Relaxed surfaces of HfNbO4 (P21/c)

Miller indices refer to the conventional cell with roughly a = 5.8 Å, b = 4.8 Å, c = 5.8 Å, beta = 114.3°. A slab's termination, or an adsorbate's site, needn't be the most stable one. Unless it was free, the lattice is the bulk crystal's, which may come from another functional.

A (11-1) slab with H added as an adsorbate (1 H, 12 Hf, 12 Nb and 48 O atoms, net moment 1.5 μB), relaxed in RPBE with the first 44 atoms held:
73
Lattice="7.6473 0 0 -2.2365 11.5547 0 0 0 24.705" pbc="T T F"
O 5.201 2.968 6.315
O 0.259 8.746 6.315
O 6.489 5.726 6.359
O 1.547 11.503 6.359
O 6.464 0.588 7.367
O 2.543 2.353 7.362
O 0.107 3.466 7.446
Nb 5.836 4.321 7.402
O 1.522 6.365 7.368
O 5.249 8.13 7.362
O 2.813 9.244 7.446
Nb 0.894 10.099 7.402
O 3.947 5.242 7.468
O -0.994 11.019 7.468
Hf 4.499 1.452 7.57
Hf -0.443 7.229 7.57
Hf 0.682 1.469 7.745
Hf 3.388 7.246 7.745
Nb 2.027 4.355 7.759
Nb 4.732 10.133 7.759
O 3.833 0.05 9.046
O 5.195 2.934 8.968
O -1.109 5.828 9.046
O 0.253 8.712 8.968
O 0.684 1.521 9.706
O 2.038 4.377 9.671
O 3.39 7.299 9.706
O 4.744 10.154 9.671
Nb 0.008 0.055 11.103
Nb 3.831 0.055 11.103
O 5.759 0.892 11.105
O 3.251 2.075 11.095
Hf 1.36 2.944 11.103
Hf 5.184 2.944 11.103
O -0.53 3.813 11.11
O 4.609 4.996 11.1
Nb -1.111 5.833 11.103
Nb 2.713 5.833 11.103
O 0.818 6.669 11.105
O 5.956 7.852 11.095
Hf 0.242 8.721 11.102
Hf 4.066 8.721 11.102
O 2.175 9.591 11.11
O -0.333 10.774 11.1
O 0.69 1.509 12.528
O 2.04 4.362 12.486
O 3.376 7.237 12.488
O 4.753 10.161 12.494
O -1.077 5.859 13.143
O 3.825 0.083 13.157
O 5.192 2.951 13.234
O 0.204 8.733 13.229
Hf 2.078 4.424 14.436
Hf 4.747 10.29 14.444
Nb 0.711 1.563 14.457
Hf 5.9 4.438 14.605
O 1.509 6.445 14.618
Nb 3.559 7.372 14.632
Hf 0.926 10.242 14.615
O 3.938 5.344 14.656
O 5.292 8.241 14.733
O 2.895 9.31 14.695
O 6.422 0.69 14.752
Nb 4.533 1.592 14.808
O 2.631 2.447 14.774
O 0.199 3.587 14.81
Nb -0.262 7.307 14.755
O -1.018 11.079 14.813
O 3.899 0.155 15.835
O -1.058 5.984 15.798
O 5.169 2.967 15.879
O 0.257 8.684 15.859
H 3.235 7.134 16.381

A (11-1) slab with N added as an adsorbate (12 Hf, 1 N, 12 Nb and 48 O atoms, net moment 1.7 μB), relaxed in RPBE with the first 44 atoms held:
73
Lattice="7.6473 0 0 -2.2365 11.5547 0 0 0 24.705" pbc="T T F"
O 5.201 2.968 6.315
O 0.259 8.746 6.315
O 6.489 5.726 6.359
O 1.547 11.503 6.359
O 6.464 0.588 7.367
O 2.543 2.353 7.362
O 0.107 3.466 7.446
Nb 5.836 4.321 7.402
O 1.522 6.365 7.368
O 5.249 8.13 7.362
O 2.813 9.244 7.446
Nb 0.894 10.099 7.402
O 3.947 5.242 7.468
O -0.994 11.019 7.468
Hf 4.499 1.452 7.57
Hf -0.443 7.229 7.57
Hf 0.682 1.469 7.745
Hf 3.388 7.246 7.745
Nb 2.027 4.355 7.759
Nb 4.732 10.133 7.759
O 3.833 0.05 9.046
O 5.195 2.934 8.968
O -1.109 5.828 9.046
O 0.253 8.712 8.968
O 0.684 1.521 9.706
O 2.038 4.377 9.671
O 3.39 7.299 9.706
O 4.744 10.154 9.671
Nb 0.008 0.055 11.103
Nb 3.831 0.055 11.103
O 5.759 0.892 11.105
O 3.251 2.075 11.095
Hf 1.36 2.944 11.103
Hf 5.184 2.944 11.103
O -0.53 3.813 11.11
O 4.609 4.996 11.1
Nb -1.111 5.833 11.103
Nb 2.713 5.833 11.103
O 0.818 6.669 11.105
O 5.956 7.852 11.095
Hf 0.242 8.721 11.102
Hf 4.066 8.721 11.102
O 2.175 9.591 11.11
O -0.333 10.774 11.1
O 0.655 1.454 12.296
O 2.057 4.382 12.482
O 3.38 7.287 12.546
O 4.726 10.17 12.485
O 3.845 0.04 13.14
O -1.111 5.849 13.132
O 5.154 2.957 13.241
O 0.225 8.726 13.228
Nb 3.401 7.329 14.438
Hf 2.053 4.411 14.45
Hf 4.737 10.246 14.456
Hf 5.916 4.441 14.625
Hf 0.897 10.244 14.63
O 1.507 6.455 14.698
O 5.303 8.201 14.718
O 6.392 0.635 14.775
Nb 4.545 1.596 14.807
O 2.647 2.47 14.774
O 0.196 3.613 14.789
O 3.921 5.353 14.815
Nb -0.409 7.372 14.79
O 2.878 9.293 14.837
O -1.047 11.022 14.812
Nb 0.705 1.543 15.268
O 3.844 0.192 15.816
O -1.059 5.972 15.823
O 5.2 2.932 15.88
O 0.231 8.689 15.886
N 0.693 1.551 16.948

A (11-1) slab (12 Hf, 12 Nb and 48 O atoms), relaxed in RPBE with the first 44 atoms held:
72
Lattice="7.6473 0 0 -2.2365 11.5547 0 0 0 24.705" pbc="T T F"
O 5.201 2.968 6.315
O 0.259 8.746 6.315
O 6.489 5.726 6.359
O 1.547 11.503 6.359
O 6.464 0.588 7.367
O 2.543 2.353 7.362
O 0.107 3.466 7.446
Nb 5.836 4.321 7.402
O 1.522 6.365 7.368
O 5.249 8.13 7.362
O 2.813 9.244 7.446
Nb 0.894 10.099 7.402
O 3.947 5.242 7.468
O -0.994 11.019 7.468
Hf 4.499 1.452 7.57
Hf -0.443 7.229 7.57
Hf 0.682 1.469 7.745
Hf 3.388 7.246 7.745
Nb 2.027 4.355 7.759
Nb 4.732 10.133 7.759
O 3.833 0.05 9.046
O 5.195 2.934 8.968
O -1.109 5.828 9.046
O 0.253 8.712 8.968
O 0.684 1.521 9.706
O 2.038 4.377 9.671
O 3.39 7.299 9.706
O 4.744 10.154 9.671
Nb 0.008 0.055 11.103
Nb 3.831 0.055 11.103
O 5.759 0.892 11.105
O 3.251 2.075 11.095
Hf 1.36 2.944 11.103
Hf 5.184 2.944 11.103
O -0.53 3.813 11.11
O 4.609 4.996 11.1
Nb -1.111 5.833 11.103
Nb 2.713 5.833 11.103
O 0.818 6.669 11.105
O 5.956 7.852 11.095
Hf 0.242 8.721 11.102
Hf 4.066 8.721 11.102
O 2.175 9.591 11.11
O -0.333 10.774 11.1
O 0.683 1.512 12.533
O 2.036 4.367 12.498
O 3.387 7.289 12.534
O 4.741 10.145 12.499
O 3.829 0.06 13.158
O 5.173 2.955 13.237
O -1.112 5.839 13.159
O 0.231 8.731 13.238
Nb 0.693 1.534 14.446
Nb 3.399 7.311 14.446
Hf 2.036 4.419 14.459
Hf 4.743 10.198 14.46
Hf 5.867 4.438 14.634
Hf 0.927 10.216 14.635
O 6.421 0.647 14.736
O 1.479 6.425 14.737
Nb 4.532 1.569 14.803
O 2.613 2.423 14.759
O 0.175 3.536 14.842
O 3.901 5.301 14.837
Nb -0.41 7.346 14.805
O 5.319 8.2 14.761
O 2.882 9.314 14.843
O -1.039 11.078 14.838
O 3.88 0.163 15.846
O -1.063 5.94 15.846
O 5.167 2.921 15.891
O 0.226 8.699 15.891
